Relaxed surfaces of La2Pd5Si2 (P4/mmm)

Miller indices refer to the conventional cell with roughly a = 4.3 Å, c = 9.0 Å. A slab's termination, or an adsorbate's site, needn't be the most stable one. Unless it was free, the lattice is the bulk crystal's, which may come from another functional.

A (001) slab (2 La, 5 Pd and 2 Si atoms), relaxed in RPBE with the first 4 atoms held:
9
Lattice="4.3619 0 0 0 4.3619 0 0 0 22.6184" pbc="T T F"
Pd 2.181 0 6.711
Pd 0 2.181 6.711
Si 2.181 2.181 7.768
La 0 0 8.992
Si 2.181 2.181 10.242
Pd 2.181 0 11.415
Pd 0 2.181 11.415
Pd 2.181 2.181 13.306
La 0 0 13.64

A (001) slab with CO added as an adsorbate (1 C, 4 La, 1 O, 10 Pd and 4 Si atoms), relaxed in RPBE with the first 8 atoms held:
20
Lattice="4.3619 4.3619 0 -4.3619 4.3619 0 0 0 22.6184" pbc="T T F"
Pd 0 2.181 6.711
Pd -2.181 4.362 6.711
Pd 2.181 4.362 6.711
Pd 0 6.543 6.711
Si -2.181 2.181 7.768
Si 2.181 2.181 7.768
La 0 0 8.992
La 0 4.362 8.992
Si 2.18 6.541 10.204
Si 2.18 2.18 10.279
Pd -0.008 2.18 11.44
Pd -2.182 4.354 11.439
Pd 2.178 4.367 11.438
Pd 0.004 6.539 11.438
Pd 2.173 2.177 13.305
Pd 2.178 6.541 13.321
La 0 4.362 13.603
La 4.357 4.358 13.602
C -2.168 6.554 15.201
O -2.159 6.553 16.383

A (001) slab (4 La, 10 Pd and 4 Si atoms), relaxed in r2SCAN with the first 8 atoms held:
18
Lattice="4.312 0 0 0 4.312 0 0 0 31.4693" pbc="T T F"
Pd 2.156 0 12.618
Pd 0 2.156 12.618
La 0 0 14.696
Pd 2.156 2.156 14.696
Pd 2.156 0 16.774
Pd 0 2.156 16.774
Si 2.156 2.156 17.949
La 0 0 19.173
Pd 2.156 0 7.953
Pd 0 2.156 7.953
Si 2.156 2.156 8.99
La 0 0 10.207
Si 2.156 2.156 11.46
Si 2.156 2.156 20.392
Pd 2.156 0 21.562
Pd 0 2.156 21.562
Pd 2.156 2.156 23.38
La 0 0 23.777

A (001) slab (8 La, 20 Pd and 8 Si atoms), relaxed in r2SCAN:
36
Lattice="4.312 0 0 0 8.624 0 0 0 33.5471" pbc="T T F"
La 0 0 8.108
Si 2.156 2.131 9.097
Si 2.156 6.493 9.097
Pd 0 2.241 10.173
Pd 2.156 4.312 10.153
Pd 0 6.383 10.173
Pd 2.156 0 10.268
La 0 0 12.331
Pd 2.156 2.159 12.268
La 0 4.312 12.274
Pd 2.156 6.465 12.268
Pd 2.156 0 14.382
Pd 0 2.169 14.372
Pd 2.156 4.312 14.366
Pd 0 6.455 14.372
Si 2.156 2.162 15.542
Si 2.156 6.462 15.542
La 0 0 16.778
La 0 4.312 16.769
Si 2.156 2.15 18.005
Si 2.156 6.474 18.005
Pd 2.156 0 19.181
Pd 0 2.143 19.175
Pd 2.156 4.312 19.165
Pd 0 6.481 19.175
La 0 4.312 21.216
La 0 0 21.274
Pd 2.156 2.153 21.279
Pd 2.156 6.471 21.279
Pd 2.156 4.312 23.279
Pd 2.156 0 23.394
Pd 0 2.071 23.374
Pd 0 6.553 23.374
Si 2.156 2.181 24.45
Si 2.156 6.443 24.45
La 0 4.312 25.439

A (112) slab (10 La, 25 Pd and 10 Si atoms), relaxed in r2SCAN:
45
Lattice="6.0981 0 0 0 10.8329 0 0 0 27.0976" pbc="T T F"
Si 0 0.909 7.993
La 0 7.246 8.336
La 3.049 2.023 8.438
Pd 1.512 9.94 8.516
Pd 4.587 9.94 8.516
Pd 1.574 4.802 8.686
Pd 4.525 4.802 8.686
Pd 3.049 7.352 8.69
Si 0 2.987 9.137
Si 3.049 10.009 10.349
Pd 1.454 8.24 10.913
Pd 4.644 8.24 10.913
La 0 0.231 11.031
Pd 1.525 3.085 11.084
Pd 4.573 3.085 11.084
Pd 0 5.682 11.06
La 3.049 5.679 11.068
Si 3.049 1.258 11.649
Si 0 8.319 12.858
La 0 3.967 13.549
Pd 3.049 3.967 13.549
Pd 1.533 6.534 13.521
Pd 4.565 6.534 13.521
La 3.049 9.384 13.549
Pd 1.533 1.401 13.577
Pd 4.565 1.401 13.577
Si 0 10.449 14.24
Si 3.049 6.677 15.449
Pd 0 2.253 16.037
La 3.049 2.256 16.03
Pd 1.525 4.85 16.013
Pd 4.573 4.85 16.013
La 0 7.704 16.067
Pd 1.454 10.528 16.184
Pd 4.644 10.528 16.184
Si 3.049 8.759 16.748
Si 0 4.948 17.96
Pd 3.049 0.583 18.407
Pd 1.574 3.133 18.412
Pd 4.525 3.133 18.412
Pd 1.512 8.828 18.581
Pd 4.587 8.828 18.581
La 3.049 5.912 18.66
La 0 0.689 18.762
Si 0 7.026 19.104

A (113) slab (20 La, 50 Pd and 20 Si atoms), relaxed in r2SCAN:
90
Lattice="6.0981 0 0 0 25.5996 0 0 0 26.3041" pbc="T T F"
La 0 3.405 7.981
Pd 1.658 19.077 8.282
Pd 4.44 19.077 8.282
Pd 1.441 5.963 8.532
Pd 4.657 5.963 8.532
La 3.049 8.387 8.747
La 0 21.362 8.744
Si 3.049 4.174 8.786
Si 0 0.245 8.955
Pd 0 8.414 9.144
Pd 3.049 21.436 9.118
Si 3.049 12.688 9.177
Si 0 17.739 9.283
Pd 1.488 23.897 9.298
Pd 4.61 23.897 9.298
Pd 1.497 10.877 9.451
Pd 4.601 10.877 9.451
La 3.049 0.995 9.761
La 0 13.703 9.799
Pd 1.498 3.691 10.624
Pd 4.6 3.691 10.624
Pd 1.524 16.415 10.601
Pd 4.574 16.415 10.601
Si 3.049 14.502 10.668
Si 0 1.76 10.793
La 3.049 19.032 10.906
Pd 3.049 6.217 11.005
La 0 6.282 11.102
Si 3.049 23.354 11.057
Pd 0 19.152 11.196
Si 0 10.554 11.294
Pd 1.631 8.759 11.542
Pd 4.467 8.759 11.542
Pd 1.457 21.551 11.515
Pd 4.641 21.551 11.515
La 0 24.354 11.957
La 3.049 11.514 12.134
Pd 1.557 1.538 12.646
Pd 4.541 1.538 12.646
Pd 1.566 14.349 12.633
Pd 4.532 14.349 12.633
Si 0 12.465 12.84
Si 3.049 25.222 12.763
Pd 0 4.084 13.152
La 3.049 4.084 13.152
La 0 16.884 13.152
Pd 3.049 16.884 13.152
Si 3.049 8.546 13.541
Si 0 21.302 13.464
Pd 1.557 6.63 13.658
Pd 4.541 6.63 13.658
Pd 1.566 19.419 13.671
Pd 4.532 19.419 13.671
La 3.049 22.254 14.171
La 0 9.414 14.347
Pd 1.457 12.217 14.789
Pd 4.641 12.217 14.789
Pd 1.631 25.009 14.763
Pd 4.467 25.009 14.763
Si 0 23.214 15.01
Pd 0 14.616 15.108
La 0 1.886 15.202
Si 3.049 10.414 15.247
Pd 3.049 1.951 15.299
La 3.049 14.736 15.398
Si 0 6.408 15.511
Si 3.049 19.266 15.636
Pd 1.498 4.478 15.681
Pd 4.6 4.478 15.681
Pd 1.524 17.353 15.703
Pd 4.574 17.353 15.703
La 3.049 7.173 16.543
La 0 20.065 16.505
Pd 1.497 22.891 16.854
Pd 4.601 22.891 16.854
Pd 1.488 9.871 17.006
Pd 4.61 9.871 17.006
Si 0 16.029 17.021
Si 3.049 21.08 17.127
Pd 3.049 12.332 17.186
Pd 0 25.354 17.16
Si 0 7.923 17.349
Si 3.049 3.995 17.518
La 0 12.406 17.56
La 3.049 25.381 17.557
Pd 1.441 2.205 17.772
Pd 4.657 2.205 17.772
Pd 1.658 14.691 18.022
Pd 4.44 14.691 18.022
La 0 4.763 18.323

A (102) slab (16 La, 40 Pd and 16 Si atoms), relaxed in r2SCAN with the first 28 atoms held:
72
Lattice="8.624 0 0 0 12.4314 0 0 0 28.0626" pbc="T T F"
Si 2.156 2.61 11.886
Si 6.468 2.61 11.886
Pd 0 9.441 12.478
Pd 4.312 9.441 12.478
La 0 0.233 12.59
La 4.312 0.233 12.59
La 0 6.449 12.59
La 4.312 6.449 12.59
Pd 0 3.457 12.701
Pd 4.312 3.457 12.701
Si 2.156 10.288 13.294
Si 6.468 10.288 13.294
Pd 2.156 7.945 14.031
Pd 6.468 7.945 14.031
Pd 2.156 4.953 14.143
Pd 6.468 4.953 14.143
Pd 2.156 1.961 14.254
Pd 6.468 1.961 14.254
Si 2.156 12.05 14.991
Si 6.468 12.05 14.991
Pd 0 6.45 15.584
Pd 4.312 6.45 15.584
La 0 3.457 15.696
La 4.312 3.457 15.696
La 0 9.673 15.696
La 4.312 9.673 15.696
Pd 0 0.465 15.807
Pd 4.312 0.465 15.807
Pd 2.156 1.464 8.044
Pd 6.468 7.847 8.26
Pd 2.156 7.895 8.282
Pd 2.156 11.057 8.258
Pd 6.468 11.104 8.276
Si 2.156 5.597 8.855
Si 6.468 5.562 8.865
Pd 4.326 0.063 9.432
Pd 8.61 0.063 9.432
La 0.037 3.245 9.388
La 4.275 3.245 9.388
La 4.334 9.444 9.384
La 8.602 9.444 9.384
Pd 4.314 6.419 9.551
Pd 8.622 6.419 9.551
Si 6.468 0.868 10.146
Si 2.156 0.783 10.237
Pd 2.156 10.885 10.986
Pd 6.468 10.948 10.992
Pd 2.156 7.924 11.089
Pd 6.468 7.934 11.087
Pd 2.156 4.929 11.176
Pd 6.468 4.919 11.182
Si 6.468 7.304 16.405
Si 2.156 7.361 16.416
Pd 2.156 5.026 17.088
Pd 6.468 4.961 17.141
Pd 2.156 1.895 17.246
Pd 6.468 1.903 17.183
Pd 2.156 11.43 17.402
Pd 6.468 11.406 17.373
Si 2.156 9.004 18.223
Si 6.468 8.966 18.207
Pd 4.319 9.956 18.621
Pd 8.617 9.956 18.621
Pd 4.45 3.466 18.676
Pd 8.486 3.466 18.676
La 4.33 6.65 18.777
La 8.606 6.65 18.777
La 4.331 0.474 18.859
La 8.605 0.474 18.859
Si 2.156 3.573 18.994
Si 6.468 4.5 19.587
Pd 6.468 2.097 19.948

A (103) slab (20 La, 50 Pd and 20 Si atoms), relaxed in r2SCAN:
90
Lattice="8.624 0 0 0 15.7323 0 0 0 27.9102" pbc="T T F"
La 0 15.652 8.048
Pd 0 2.899 8.507
Pd 4.312 2.815 8.615
Pd 2.177 11.02 8.803
Pd 6.447 11.02 8.803
Si 2.183 8.628 8.913
Si 6.441 8.628 8.913
La 0 6.219 8.978
La 4.312 6.159 8.986
Si 2.165 3.774 9.084
Si 6.459 3.774 9.084
Pd 2.107 14.139 9.352
Pd 6.517 14.139 9.352
Pd 2.103 1.27 9.502
Pd 6.521 1.27 9.502
Pd 0 9.246 9.749
Pd 4.312 9.325 9.767
La 4.312 12.345 10.238
La 0 12.155 10.253
Pd 4.312 15.513 10.493
Pd 0 15.164 10.891
Pd 2.159 7.461 11.025
Pd 6.465 7.461 11.025
Si 2.148 5.042 11.198
Si 6.476 5.042 11.198
La 0 2.574 11.432
La 4.312 2.626 11.474
Pd 2.17 10.397 11.572
Pd 6.454 10.397 11.572
Si 2.213 15.73 11.664
Si 6.411 15.73 11.664
Pd 2.081 13.302 12.118
Pd 6.543 13.302 12.118
Pd 0 5.701 12.177
Pd 4.312 5.711 12.171
La 4.312 8.661 12.744
La 0 8.635 12.75
Pd 0 11.56 13.285
Pd 4.312 11.616 13.254
Pd 2.148 3.963 13.417
Pd 6.476 3.963 13.417
Si 2.153 1.523 13.644
Si 6.471 1.523 13.644
La 4.312 14.743 13.876
Pd 2.156 6.868 13.955
Pd 6.468 6.868 13.955
La 0 14.726 14.035
Si 2.159 12.214 14.266
Si 6.465 12.214 14.266
Pd 2.164 9.774 14.493
Pd 6.46 9.774 14.493
Pd 4.312 2.177 14.625
Pd 0 2.12 14.656
La 0 5.076 15.166
La 4.312 5.102 15.16
Pd 0 8.026 15.74
Pd 4.312 8.035 15.733
Pd 2.231 0.435 15.793
Pd 6.393 0.435 15.793
Si 2.099 13.739 16.246
Si 6.525 13.739 16.246
Pd 2.142 3.34 16.338
Pd 6.482 3.34 16.338
La 0 11.11 16.436
La 4.312 11.163 16.478
Si 2.164 8.695 16.712
Si 6.46 8.695 16.712
Pd 2.153 6.275 16.885
Pd 6.471 6.275 16.885
Pd 4.312 14.305 17.019
Pd 0 13.956 17.417
La 0 1.392 17.672
La 4.312 1.582 17.657
Pd 0 4.412 18.143
Pd 4.312 4.491 18.161
Pd 2.209 12.467 18.408
Pd 6.415 12.467 18.408
Pd 2.205 15.33 18.558
Pd 6.419 15.33 18.558
Si 2.147 9.963 18.826
Si 6.477 9.963 18.826
La 4.312 7.518 18.932
La 0 7.578 18.924
Si 2.129 5.109 18.997
Si 6.495 5.109 18.997
Pd 2.135 2.717 19.107
Pd 6.489 2.717 19.107
Pd 0 10.922 19.295
Pd 4.312 10.838 19.403
La 4.312 13.817 19.862
